Monoclinic YAu3O6 from first principles

This crystal was modelled from ScAu3O6 (P-1; itself a constructed crystal) by replacing Sc by Y.

The geometry is from r2SCAN (VASP, 520 eV cutoff) under symmetry constraints. Single-point runs followed with the hybrid HSE06 (VASP). Values from PBEsol (VASP) and the machine-learned potential MACE-MPA-0+D3(BJ) follow a separate relaxation.

Computing times, on virtual CPUs of a shared Intel Xeon server
Method | k-points | One run
r2SCAN (VASP) | 6×5×5 | 5.1 min on 2 CPUs
PBEsol (VASP) | 6×5×5 | 2.4 min on 1 CPU
mBJ (VASP) | 6×5×5 | 6 min on 2 CPUs
DD-PBE0 (VASP) | 4×3×3 | 13 min on 16 CPUs
HSE06 (VASP) | 4×3×3 | 15 min on 16 CPUs
MACE-MPA-0+D3(BJ) | n/a | under 1 s on 1 CPU
One run is the wall time to compute the 10-atom cell from scratch, at fixed geometry with those k-points, plus any analysis of its bands, orbitals and charges, which differs between methods. One run of DD-PBE0 (VASP) leaves out the run for its permittivity.

data_YAu3O6
_symmetry_space_group_name_H-M 'C2/m'
_symmetry_Int_Tables_number 12
_cell_length_a 10.039
_cell_length_b 6.875
_cell_length_c 4.102
_cell_angle_alpha 90
_cell_angle_beta 93.43
_cell_angle_gamma 90
loop_
_atom_site_label
_atom_site_fract_x
_atom_site_fract_y
_atom_site_fract_z
O1 0.118 0.2226 0.1245
O2 0.3528 0 0.4394
Y1 0 0.5 0
Au1 0 0 0
Au2 0.25 0.25 0.5

Y has 8 O at 2.29 to 2.66 Å; Au has 4 O at 1.98 to 2.03 Å.

At 0 K, PBEsol finds no imaginary vibration at the zone centre.

Band gap (eV): r2SCAN gives 1.29, HSE06 gives 2.58, PBEsol gives 1.03
Formation energy (eV/atom): r2SCAN gives −1.169, PBEsol gives −1.094, MACE-MPA-0+D3(BJ) gives −1.113
Volume per atom (Å³): r2SCAN gives 14.13, PBEsol gives 13.92, MACE-MPA-0+D3(BJ) gives 14.09
Bulk modulus (GPa): r2SCAN gives 109, PBEsol gives 106, MACE-MPA-0+D3(BJ) gives 109
Harmonic-mean electron mass (m_e): r2SCAN gives 2.256, PBEsol gives 2.818
Harmonic-mean hole mass (m_e): r2SCAN gives 1.39, PBEsol gives 1.29

In r2SCAN the gap is indirect; the valence edge is mainly O p and Au d; the conduction edge is mainly Au d and O p.